Relaxed crystal structures

RuVTe3 (P21/m), relaxed in r2SCAN+rVV10:
{"group": "P2_1/m", "cell": {"a": 7.383, "b": 3.624, "c": 10.483, "beta": 115.76}, "sites": [["Ru", "2e", 0.0361, 0.25, 0.412], ["V", "2e", 0.9579, 0.25, 0.8074], ["Te", "2e", 0.229, 0.25, 0.6896], ["Te", "2e", 0.3228, 0.25, 0.3336], ["Te", "2e", 0.7884, 0.25, 0.9963]]}
